Relaxed structures: P6/mmm SrPd5(0001) on R-3m Sr3V2O8(0001)

1 cell of SrPd5(0001) on 1 of Sr3V2O8(0001), with [2-1-10] along [1-210]; the film is strained by +3.5% and +3.5% in the plane and −2.7% along its normal. The learned potential PET-MAD placed the film on the substrate, for up to three pairs of terminations. DFT then relaxed up to 6 Å on each side of the interface, with the rest of the substrate held and the rest of the film rigid, and the same atoms of each slab alone.

The interface (24 O, 15 Pd, 12 Sr and 6 V atoms), relaxed in r2SCAN+rVV10:
57
Lattice="5.5787 0 0 -2.7894 4.8313 0 0 0 44.8" pbc="T T F"
Sr 5.482 0.011 6.994
O 2.416 0.122 7.236
O 4.235 2.178 7.424
O 1.511 2.726 7.624
V 2.739 1.606 8.007
O -2.598 4.674 9.274
Sr -0.165 3.414 9.412
O 2.885 1.289 9.68
V 5.573 0.002 10.952
O -0.07 1.635 11.447
O 1.397 3.991 11.484
O -1.423 4.078 11.619
Sr 2.789 1.61 12.092
Sr 0 3.221 13.512
O 1.395 0.806 14.11
O 4.183 0.806 14.11
O 2.789 3.22 14.11
V 0 0 14.695
O 0 3.221 15.922
Sr 2.789 1.61 16.158
O 0 0 16.394
V 0 3.221 17.621
O 2.789 0.001 18.206
O 1.395 2.415 18.206
O 4.183 2.415 18.206
Sr 0 0 18.803
Sr 2.789 1.61 20.224
O 1.371 4.017 20.746
O -0.001 1.605 20.825
O -1.413 4.02 20.878
V 0.007 3.217 21.388
O 2.978 1.596 22.629
Sr 2.625 4.809 22.88
O 0.189 3.245 23.077
V 2.778 1.594 24.317
O 1.314 0.862 24.825
O 2.857 3.203 24.913
O 4.1 0.715 24.976
Sr -0.042 3.199 25.423
Pd 1.33 0.793 27.152
Pd 4.134 0.765 27.186
Pd 2.757 3.208 27.165
Pd 2.739 1.588 29.308
Pd 2.74 4.811 29.31
Sr -0.05 3.199 29.376
Pd 1.345 0.783 31.437
Pd 4.134 0.782 31.438
Pd 2.739 3.198 31.436
Sr -0.05 3.197 33.451
Pd 2.742 1.59 33.56
Pd 2.739 4.807 33.561
Pd 1.349 0.78 35.67
Pd 4.135 0.782 35.673
Pd 2.743 3.199 35.673
Sr -0.051 3.198 37.466
Pd 2.738 1.588 37.818
Pd 2.743 4.814 37.819

The strained slab of P6/mmm SrPd5(0001) alone (15 Pd and 3 Sr atoms), relaxed in r2SCAN+rVV10:
18
Lattice="5.5787 0 0 -2.7894 4.8313 0 0 0 24" pbc="T T F"
Pd 1.339 0.783 6.71
Pd 4.13 0.782 6.722
Pd 2.735 3.198 6.711
Sr -0.055 3.198 8.615
Pd 2.729 1.589 8.83
Pd 2.739 4.806 8.83
Pd 1.339 0.781 10.927
Pd 4.129 0.781 10.918
Pd 2.734 3.197 10.924
Sr -0.057 3.196 12.933
Pd 2.735 1.588 13.042
Pd 2.732 4.805 13.043
Pd 1.342 0.779 15.152
Pd 4.128 0.78 15.155
Pd 2.736 3.197 15.156
Sr -0.058 3.196 16.948
Pd 2.731 1.587 17.3
Pd 2.736 4.812 17.301

The interface (24 O, 15 Pd, 12 Sr and 6 V atoms), relaxed in r2SCAN+rVV10:
57
Lattice="5.5787 0 0 -2.7894 4.8313 0 0 0 44.8" pbc="T T F"
Sr 5.482 0.011 6.972
O 2.416 0.122 7.213
O 4.235 2.178 7.401
O 1.511 2.726 7.601
V 2.739 1.606 7.984
O -2.598 4.674 9.251
Sr -0.165 3.414 9.389
O 2.885 1.289 9.657
V 5.573 0.002 10.93
O -0.07 1.635 11.424
O 1.397 3.991 11.462
O -1.423 4.078 11.597
Sr 2.789 1.61 12.069
Sr 0 3.221 13.489
O 1.395 0.806 14.087
O 4.183 0.806 14.087
O 2.789 3.22 14.087
V 0 0 14.672
O 0 3.221 15.899
Sr 2.789 1.61 16.135
O 0 0 16.371
V 0 3.221 17.598
O 2.789 0.001 18.183
O 1.395 2.415 18.183
O 4.183 2.415 18.183
Sr 0 0 18.781
Sr 2.789 1.61 20.201
O -0.085 1.652 20.662
O 1.429 3.987 20.769
O -1.371 4.14 20.883
V 0.005 3.221 21.322
O 3.052 1.447 22.665
Sr 5.44 0.216 22.866
O 0.134 2.971 22.988
V 2.787 1.659 24.343
O 1.492 0.637 24.828
O 2.47 3.286 24.776
O 4.225 1.151 25.138
Sr -0.012 3.328 25.284
Pd 1.46 0.313 27.119
Pd 2.2 3.113 27.125
Sr 4.42 1.349 27.792
Pd 0.315 3.91 29.159
Pd 1.762 1.599 29.412
Pd 3.171 4.008 29.41
Pd 1.691 3.274 31.456
Pd -0.923 4.783 31.456
Sr 4.571 1.615 31.651
Pd 1.781 1.617 33.593
Pd 0.384 4.032 33.593
Pd 3.177 4.028 33.594
Pd 1.781 0.011 35.691
Pd 1.781 3.231 35.691
Sr 4.571 1.621 35.834
Pd 1.782 1.621 37.816
Pd 0.383 4.038 37.816
Pd 3.174 4.03 37.816

The strained slab of P6/mmm SrPd5(0001) alone (15 Pd and 3 Sr atoms), relaxed in r2SCAN+rVV10:
18
Lattice="5.5787 0 0 -2.7894 4.8313 0 0 0 24" pbc="T T F"
Pd 1.771 0.003 6.684
Pd 1.764 3.228 6.684
Sr 4.556 1.615 7.075
Pd 1.768 1.615 8.846
Pd 0.373 4.03 8.842
Pd 3.163 4.03 8.846
Pd 1.771 0.002 10.956
Pd 1.764 3.227 10.957
Sr 4.557 1.614 11.081
Pd 1.769 1.614 13.077
Pd 0.372 4.029 13.077
Pd 3.166 4.026 13.078
Pd 1.769 0.008 15.175
Pd 1.769 3.228 15.175
Sr 4.559 1.618 15.318
Pd 1.77 1.618 17.3
Pd 0.371 4.035 17.299
Pd 3.163 4.027 17.299
